Relaxed point defects in K2SrNb6Cl18 (R-3)

Each is one defect in a periodic cell, named by the atoms that it adds and removes. Nearby atoms may have rearranged, and its site needn't be the most stable one. Unless it was free, the lattice is the bulk crystal's, which may come from another functional.

Cl in place of one Sr atom (Cl55K6Nb18Sr2, charge -2, atomic moments summing to 0.8 μB), loosely relaxed in r2SCAN:
81
Lattice="-4.6981 2.7124 8.7086 -9.3962 5.4249 -8.7086 -14.0943 -8.1373 0" pbc="T T T"
K -18.841 -0.064 -7.373
Cl -15.24 1.141 -7.241
Cl -12.098 2.59 -7.097
Nb -15.786 2.878 -5.553
Nb -13.416 1.18 -5.54
Nb -13.127 4.118 -5.421
Cl -18.374 -1.983 -4.45
Cl -14.5 -0.764 -4.426
Cl -23.84 -0.714 -4.401
Cl -20.691 0.634 -4.39
Cl -17.287 1.26 -4.446
Cl -21.543 -3.332 -4.347
Cl -11.332 0.64 -4.328
Cl -7.853 1.357 -4.233
Cl -10.971 4.078 -4.212
Nb -17.04 -5.566 -3.18
Nb -19.426 -3.831 -3.19
Nb -15.148 1.269 -3.194
Nb -5.663 1.407 -3.104
Nb -12.477 2.466 -3.098
Nb -14.891 4.183 -3.087
Cl -14.933 -5.629 -1.84
Cl -25.704 -0.35 -1.757
Cl -10.848 -1.881 -1.654
Cl -20.299 -1.836 -1.67
Cl -16.418 -0.509 -1.714
Cl -19.641 2.241 -1.672
Cl -15.872 5.96 -1.685
Cl -17.572 -3.77 -1.552
Cl -22.692 0.871 -1.558
Cl -10.322 2.253 -1.559
Cl -6.939 -0.315 -1.53
Cl -13.376 0.771 -1.512
Cl -3.838 0.974 -1.48
Cl -16.154 2.762 -1.505
Cl -6.635 3.035 -1.487
K -13.996 -2.695 -1.432
Cl -13.031 4.197 -1.412
K -9.457 5.462 -1.426
Sr -18.76 0.021 -0.024
Sr -9.376 -0.001 0.026
Cl -0.898 -0.046 0.308
K -18.865 -5.285 1.378
Cl -15.252 -4.25 1.448
Cl -21.552 -3.009 1.473
Cl -12.073 -2.916 1.471
Cl -24.305 -0.929 1.485
Cl -14.815 -0.845 1.484
Cl -21.218 0.352 1.525
K -14.077 2.754 1.484
Cl -12.515 -6.128 1.636
Cl -8.505 -2.321 1.574
Cl -17.89 -2.213 1.604
Cl -5.475 -0.864 1.578
Cl -11.757 0.41 1.641
Cl -17.221 1.929 1.624
Cl -10.594 3.783 1.568
Cl -7.87 1.852 1.694
Cl -13.156 5.729 1.778
Cl -2.65 0.693 2.098
Nb -13.382 -4.286 3.091
Nb -15.725 -2.489 3.124
Nb -22.492 -1.375 3.107
Nb -13.031 -1.36 3.142
Nb -8.736 3.859 3.2
Nb -11.106 5.605 3.179
Cl -20.309 -1.322 4.217
Cl -17.245 -4.048 4.278
Cl -10.872 -1.37 4.344
Cl -7.551 -0.749 4.333
Cl -16.802 -0.613 4.336
Cl -13.603 0.723 4.35
Cl -6.62 3.358 4.357
Cl -9.791 2.005 4.456
Cl -4.421 0.676 4.575
Nb -15.101 -4.095 5.508
Nb -12.389 -2.941 5.506
Nb -14.705 -1.166 5.518
Cl -16.032 -2.465 7.148
Cl -12.845 -1.155 7.177
K -9.513 -0.001 7.354

Cl in place of one Nb atom (Cl55K6Nb17Sr3, charge -2), loosely relaxed in r2SCAN:
81
Lattice="-4.6981 2.7124 8.7086 -9.3962 5.4249 -8.7086 -14.0943 -8.1373 0" pbc="T T T"
Sr -9.347 5.371 -8.641
Cl -15.384 1.186 -7.228
Cl -12.177 2.441 -7.224
Cl -21.985 -0.827 -7.044
K -18.777 -0.258 -6.94
Nb -13.529 1.169 -5.576
Nb -15.813 3.015 -5.597
Nb -13.084 4.084 -5.589
Cl -14.67 -0.66 -4.375
Cl -11.468 0.586 -4.357
Cl -17.372 1.529 -4.386
Cl -10.957 3.991 -4.375
Cl -21.902 -3.491 -4.346
Cl -18.054 -1.877 -4.29
Cl -23.976 -0.688 -4.327
Cl -20.759 0.539 -4.291
Cl -19.225 -4.511 -3.379
Nb -5.988 1.302 -3.189
Nb -15.217 1.442 -3.193
Nb -12.507 2.503 -3.191
Nb -14.766 4.349 -3.205
Nb -16.959 -5.516 -3.14
Cl -7.004 -0.646 -1.75
Cl -14.821 -6.04 -1.699
K -14.042 -2.764 -1.558
Cl -10.805 -1.83 -1.643
Cl -25.765 -0.336 -1.606
Cl -16.433 -0.223 -1.635
Cl -10.492 2.243 -1.627
Cl -19.648 2.288 -1.626
Cl -12.925 4.324 -1.558
Cl -16.982 -3.666 -1.511
K -23.228 -2.831 -1.51
Cl -22.733 0.891 -1.483
Cl -13.442 0.894 -1.54
Cl -7.312 2.572 -1.528
Cl -16.113 3.08 -1.546
Cl -4.133 1.205 -1.41
Cl -20.319 -1.973 -1.265
Sr -9.233 0.162 -0.078
Sr -18.827 -0.004 -0.041
K -19.257 -4.547 0.454
K -14.023 2.598 1.362
Cl -15.269 -4.265 1.54
Cl -12.061 -3.03 1.538
Cl -14.749 -0.871 1.497
Cl -5.456 -0.825 1.464
Cl -10.599 3.93 1.544
Cl -21.671 -2.903 1.585
Cl -8.532 -2.152 1.59
Cl -11.683 0.308 1.61
Cl -2.351 0.328 1.626
Cl -17.33 1.915 1.633
Cl -13.251 5.726 1.579
Cl -17.789 -2.12 1.656
Cl -21.133 0.321 1.678
Cl -7.885 1.942 1.762
Cl -24.323 -0.758 1.85
Nb -13.428 -4.291 3.187
Nb -15.711 -2.454 3.17
Nb -12.982 -1.396 3.158
Nb -8.792 3.89 3.255
Nb -11.269 5.577 3.315
Nb -22.333 -1.285 3.359
Cl -12.715 3.763 4.143
Cl -20.035 -1.582 4.199
Cl -16.735 -0.524 4.347
Cl -7.443 -0.505 4.307
Cl -13.555 0.689 4.325
Cl -4.224 0.744 4.312
Cl -17.253 -3.961 4.356
Cl -10.837 -1.441 4.368
Cl -9.809 1.972 4.442
Cl -6.736 3.287 4.469
Nb -15.117 -4.026 5.573
Nb -12.386 -2.95 5.569
Nb -14.672 -1.122 5.558
Cl -6.206 0.891 7.047
Cl -16.027 -2.389 7.208
Cl -12.843 -1.161 7.216
K -9.3 0.059 7.253

Cl in place of one Nb atom (Cl55K6Nb17Sr3, charge -1, atomic moments summing to 0.8 μB), relaxed in r2SCAN:
81
Lattice="-4.6981 2.7124 8.7086 -9.3962 5.4249 -8.7086 -14.0943 -8.1373 0" pbc="T T T"
Cl -15.377 1.178 -7.222
Cl -12.167 2.435 -7.218
Cl -21.978 -0.844 -7.042
K -18.78 -0.147 -7.007
Nb -13.519 1.165 -5.571
Nb -15.808 3.008 -5.593
Nb -13.081 4.082 -5.59
Cl -8.013 1.069 -4.544
Cl -14.657 -0.667 -4.368
Cl -11.456 0.587 -4.352
Cl -17.363 1.518 -4.384
Cl -10.95 3.997 -4.374
Cl -21.871 -3.483 -4.349
Cl -18.089 -1.884 -4.301
Cl -23.977 -0.695 -4.329
Cl -20.758 0.534 -4.299
Cl -19.2 -4.544 -3.399
Nb -6.016 1.29 -3.152
Nb -15.207 1.437 -3.191
Nb -12.499 2.505 -3.188
Nb -14.765 4.347 -3.206
Nb -16.907 -5.49 -3.121
Cl -14.807 -6.015 -1.722
Cl -6.994 -0.632 -1.736
K -23.274 -2.763 -1.564
Cl -10.806 -1.835 -1.64
Cl -25.767 -0.339 -1.594
Cl -16.429 -0.243 -1.642
Cl -19.65 2.268 -1.63
Cl -10.466 2.253 -1.619
Cl -12.926 4.325 -1.554
Cl -16.975 -3.649 -1.534
K -13.982 -2.695 -1.471
Cl -22.728 0.881 -1.487
Cl -13.432 0.895 -1.535
Cl -4.106 1.208 -1.451
Cl -7.285 2.593 -1.532
Cl -16.112 3.074 -1.546
Cl -20.326 -2.012 -1.238
Sr -18.817 -0.014 -0.058
Sr -9.279 0.129 -0.061
Sr -14.059 8.083 0.058
K -19.221 -4.571 0.489
K -14.132 2.553 1.334
Cl -15.274 -4.27 1.539
Cl -12.065 -3.03 1.537
Cl -14.757 -0.875 1.502
Cl -5.456 -0.83 1.464
Cl -21.669 -2.896 1.598
Cl -8.53 -2.163 1.589
Cl -11.691 0.33 1.625
Cl -2.359 0.332 1.614
Cl -17.341 1.899 1.638
Cl -10.602 3.929 1.57
Cl -13.255 5.715 1.596
Cl -17.807 -2.126 1.663
Cl -21.151 0.334 1.667
Cl -24.313 -0.801 1.844
Cl -7.891 1.962 1.753
Nb -13.43 -4.297 3.185
Nb -15.715 -2.461 3.173
Nb -12.985 -1.397 3.163
Nb -8.782 3.876 3.233
Nb -22.312 -1.231 3.329
Nb -11.315 5.586 3.299
Cl -20.046 -1.547 4.181
Cl -7.447 -0.513 4.307
Cl -13.558 0.689 4.332
Cl -4.228 0.743 4.309
Cl -17.255 -3.971 4.358
Cl -10.837 -1.443 4.368
Cl -16.739 -0.535 4.354
Cl -9.818 2.004 4.433
Cl -6.738 3.322 4.455
Nb -15.116 -4.032 5.575
Nb -12.383 -2.957 5.566
Nb -14.672 -1.13 5.56
Cl -6.223 0.902 7.032
Cl -16.021 -2.396 7.212
Cl -12.837 -1.166 7.214
K -9.313 -0.039 7.305
